Relaxed structures: Pmn21 Cu2MgSiSe4(010) on P63mc ZnS(10-10) [4H polytype]

2 cells of Cu2MgSiSe4(010) on 2 of ZnS(10-10), with [100] along [1-210]; the film is strained by −4.1% and −4.3% in the plane and +4.4% along its normal. The learned potential PET-MAD placed the film on the substrate, for up to three pairs of terminations. DFT then relaxed up to 6 Å on each side of the interface, with the rest of the substrate held and the rest of the film rigid, and the same atoms of each slab alone.

The strained slab of Pmn21 Cu2MgSiSe4(010) alone (32 Cu, 16 Mg, 64 Se and 16 Si atoms), relaxed in r2SCAN+rVV10:
128
Lattice="7.5918 0 0 0 12.425 0 0 0 40.32" pbc="T T F"
Se 1.85 3.784 6.939
Se 5.808 3.787 6.942
Se 1.85 9.996 6.939
Se 5.809 9.999 6.942
Cu 2.03 5.865 7.917
Cu 5.616 5.868 7.917
Cu 2.029 12.078 7.916
Cu 5.615 12.08 7.917
Se 0.028 0.86 8.047
Se 0.029 7.073 8.048
Si 0.034 3.15 8.152
Si 0.034 9.363 8.151
Mg 3.828 3.413 8.496
Mg 3.829 9.627 8.497
Se 3.822 0.814 8.816
Se 3.823 7.027 8.816
Se 0.041 3.823 10.369
Se 0.041 10.036 10.369
Mg 0.032 0.17 10.519
Mg 0.032 6.381 10.52
Si 3.828 0.042 10.972
Se 3.836 3.99 10.968
Si 3.828 6.255 10.972
Se 3.836 10.202 10.969
Cu 1.8 3.095 11.817
Cu 5.876 3.1 11.818
Cu 1.798 9.307 11.817
Cu 5.876 9.313 11.818
Se 1.985 0.753 12.084
Se 5.671 0.76 12.081
Se 1.985 6.966 12.084
Se 5.671 6.972 12.081
Se 1.841 3.834 14.135
Se 5.858 3.845 14.133
Se 1.841 10.046 14.135
Se 5.858 10.058 14.133
Cu 5.628 6.189 14.349
Cu 5.628 12.401 14.349
Cu 2.021 6.17 14.351
Cu 2.021 12.382 14.351
Se 0.031 0.862 15.28
Si 0.051 3.122 15.341
Se 0.031 7.075 15.28
Si 0.051 9.335 15.341
Mg 3.854 3.231 15.558
Mg 3.854 9.444 15.558
Se 3.824 0.706 15.722
Se 3.824 6.918 15.722
Se 0.032 3.813 17.526
Se 0.032 10.025 17.526
Mg 0.059 0.126 17.693
Mg 0.059 6.339 17.693
Si 3.847 0.018 17.907
Si 3.847 6.231 17.907
Se 3.83 3.97 17.97
Se 3.83 10.183 17.97
Cu 1.835 3.076 18.897
Cu 5.822 3.069 18.9
Cu 1.835 9.289 18.897
Cu 5.822 9.282 18.9
Se 2.064 0.735 19.119
Se 5.636 0.734 19.112
Se 2.064 6.948 19.119
Se 5.636 6.946 19.112
Se 1.841 3.834 21.197
Se 5.858 3.845 21.195
Se 1.841 10.046 21.197
Se 5.858 10.058 21.195
Cu 2.021 6.17 21.413
Cu 5.628 6.189 21.411
Cu 2.021 12.382 21.413
Cu 5.628 12.401 21.411
Se 0.031 0.862 22.342
Se 0.031 7.075 22.342
Si 0.051 3.122 22.403
Si 0.051 9.335 22.403
Mg 3.854 3.231 22.62
Mg 3.854 9.444 22.62
Se 3.824 0.706 22.784
Se 3.824 6.918 22.784
Se 0.032 3.813 24.588
Se 0.032 10.025 24.588
Mg 0.059 0.126 24.755
Mg 0.059 6.339 24.755
Si 3.847 0.018 24.968
Se 3.83 3.97 25.032
Si 3.847 6.231 24.968
Se 3.83 10.183 25.032
Cu 1.835 3.076 25.959
Cu 5.822 3.069 25.962
Cu 1.835 9.289 25.959
Cu 5.822 9.282 25.962
Se 2.064 0.735 26.181
Se 5.636 0.734 26.174
Se 2.064 6.948 26.181
Se 5.636 6.946 26.174
Se 1.841 3.834 28.259
Se 5.858 3.845 28.256
Se 1.841 10.046 28.259
Se 5.858 10.058 28.256
Cu 2.021 6.17 28.475
Cu 5.628 6.189 28.473
Cu 2.021 12.382 28.475
Cu 5.628 12.401 28.473
Se 0.034 0.849 29.387
Si 0.051 3.105 29.409
Se 0.034 7.062 29.387
Si 0.051 9.318 29.409
Mg 3.853 3.223 29.736
Mg 3.853 9.436 29.736
Se 3.826 0.671 29.899
Se 3.826 6.884 29.899
Se 0.042 3.878 31.549
Se 0.042 10.09 31.549
Mg 0.047 0.264 31.853
Mg 0.047 6.477 31.853
Si 3.84 6.196 32.118
Si 3.84 12.408 32.118
Se 3.836 3.913 32.2
Se 3.836 10.125 32.2
Cu 1.831 2.686 32.397
Cu 5.84 2.687 32.39
Cu 1.831 8.899 32.397
Cu 5.84 8.9 32.39
Se 2.056 0.62 33.373
Se 5.626 0.62 33.368
Se 2.056 6.833 33.373
Se 5.626 6.833 33.368
